Relaxed structures from a DFT study of F on O's site next to a vacancy of O in HfZrO4 (Pc); polar orthorhombic phase, Hf and Zr in alternate (001) planes, on the O site with 2 Hf at 2.04 to 2.13 Å and 1 Zr at 2.17 Å and the O site with 2 Zr at 2.04 to 2.16 Å and 1 Hf at 2.13 Å

They can include metastable forms, forms that only their symmetry keeps from distorting, and reference structures, such as a clean host or a free molecule. Many lattices were held, and may come from another functional. Learned potentials proposed many of the starting structures, and made any amorphous part.

A supercell with the defect (1 F, 24 Hf, 94 O and 24 Zr atoms, charge -3), relaxed in r2SCAN:
143
Lattice="-5.2731 -10.1022 5.0861 -5.25 5.0511 -10.1482 5.2808 -5.0511 -10.1641" pbc="T T T"
Zr -0.115 -1.184 -17.733
O -1.387 -4.873 -16.479
O -1.387 0.079 -16.407
O -0.719 -2.242 -15.946
Hf -2.444 -6.234 -15.24
Hf 0.201 -3.893 -15.239
Hf -2.48 -1.201 -15.208
O -3.705 -5.139 -14.042
O -1.128 -4.888 -13.957
O -3.847 -0.224 -13.923
O -1.219 0.213 -13.943
F -4.404 -7.783 -13.634
O 0.719 -2.872 -13.456
O -1.911 -7.237 -13.444
O -4.556 -2.873 -13.403
O -1.911 -2.176 -13.411
Zr -2.705 -8.935 -12.664
Zr -0.114 -6.229 -12.691
Zr -2.767 -3.89 -12.689
Zr 2.497 -3.841 -12.71
Zr -0.133 -1.166 -12.707
Zr -2.786 1.185 -12.69
Zr -5.595 -6.468 -12.284
O -4.005 -10.258 -11.408
O -1.395 -9.903 -11.413
O -3.975 -5.192 -11.41
O 1.244 -5.212 -11.429
O -1.363 -4.856 -11.4
O 3.852 -4.863 -11.409
O -4.028 -0.173 -11.384
O -1.402 0.187 -11.404
O -3.52 -7.763 -11.019
O -0.781 -7.279 -10.912
O -3.344 -2.827 -10.864
O 1.909 -2.821 -10.94
O -5.949 -2.157 -10.807
O -0.692 -2.187 -10.842
O -3.335 2.205 -10.834
Hf -2.469 -11.268 -10.173
Hf 0.2 -8.9 -10.158
Hf -5.179 -8.834 -10.205
Hf -2.453 -6.179 -10.174
Hf -5.08 1.191 -10.151
Hf 2.813 -6.194 -10.096
Hf -5.059 -3.907 -10.149
Hf 0.265 -3.865 -10.099
Hf -2.427 -1.179 -10.149
O -3.829 -10.303 -8.899
O -1.206 -9.896 -8.927
O 1.373 -5.314 -8.92
O -3.817 -5.217 -8.878
O 4.175 -4.942 -8.893
O -1.205 -4.82 -8.876
O -3.809 -0.182 -8.877
O -6.439 0.202 -8.87
O -1.176 0.205 -8.886
O -6.505 -4.752 -8.817
O -1.929 -12.272 -8.419
O -1.931 -7.209 -8.385
O -4.542 2.195 -8.354
O -4.555 -7.963 -8.33
O 0.687 -7.946 -8.343
O -7.231 -7.187 -8.261
O 3.339 -7.245 -8.341
O -4.535 -2.868 -8.321
O 0.83 -2.843 -8.306
O -1.898 -2.162 -8.326
O -7.209 -2.133 -8.307
Zr -0.136 -11.259 -7.685
Zr -5.43 -6.239 -7.69
Zr -2.79 -8.91 -7.638
Zr 2.483 -8.919 -7.604
Zr -0.099 -6.194 -7.612
Zr -8.062 -3.869 -7.606
Zr -2.768 -3.867 -7.6
Zr -5.409 -1.19 -7.613
Zr -0.104 -1.188 -7.628
Zr -2.764 1.18 -7.623
Zr 2.747 -3.533 -7.297
O -4.042 -10.271 -6.357
O 1.22 -10.308 -6.364
O -1.38 -9.912 -6.357
O -9.334 -5.235 -6.307
O -4.031 -5.247 -6.341
O 1.227 -5.227 -6.294
O -6.678 -4.859 -6.3
O -1.401 -4.876 -6.321
O -4.023 -0.194 -6.332
O -1.397 0.193 -6.333
O -0.713 -12.345 -6.015
O -3.338 -7.917 -5.794
O 1.895 -7.915 -5.815
O -0.706 -7.26 -5.771
O -5.977 -7.247 -5.777
O -8.633 -2.856 -5.8
O -3.33 -2.862 -5.775
O -5.962 -2.206 -5.792
O -0.686 -2.199 -5.786
O -3.362 2.204 -5.823
O 1.918 -2.915 -5.468
Hf 0.1 -13.976 -5.14
Hf -2.378 -11.28 -5.104
Hf -5.077 -8.93 -5.094
Hf -2.434 -6.256 -5.071
Hf -7.703 -6.216 -5.061
Hf -5.075 -3.898 -5.089
Hf -2.432 -1.172 -5.085
Hf 0.173 -8.979 -5.031
Hf 0.162 -3.912 -5.041
O -3.822 -10.333 -3.842
O -1.239 -9.926 -3.792
O -3.814 -5.243 -3.81
O -9.047 -5.134 -3.795
O -6.417 -4.877 -3.788
O -1.217 -4.878 -3.786
O -3.806 -0.187 -3.814
O -1.205 0.198 -3.811
O -1.643 -12.472 -3.654
O -4.548 -7.948 -3.286
O -7.196 -7.206 -3.25
O -4.564 -2.883 -3.27
O -1.943 -2.17 -3.284
O -1.938 -7.229 -3.241
O 0.628 -2.94 -3.159
Zr -2.748 -8.994 -2.551
Zr -5.378 -6.269 -2.533
Zr -0.156 -6.253 -2.505
Zr -2.785 -3.863 -2.533
Zr -0.16 -1.195 -2.54
O -4.041 -10.262 -1.256
O -4.053 -5.214 -1.256
O -1.348 -9.792 -1.192
O -1.428 -4.853 -1.238
O -3.362 -7.882 -0.735
O -5.994 -7.242 -0.73
O -3.383 -2.811 -0.721
O -0.745 -2.201 -0.715
Hf -2.387 -11.272 0.013
Hf -5.08 -8.929 -0.001
Hf -2.449 -6.24 0.009
O -3.829 -5.213 1.244
O -3.89 -10.286 1.286
O -4.549 -7.895 1.751
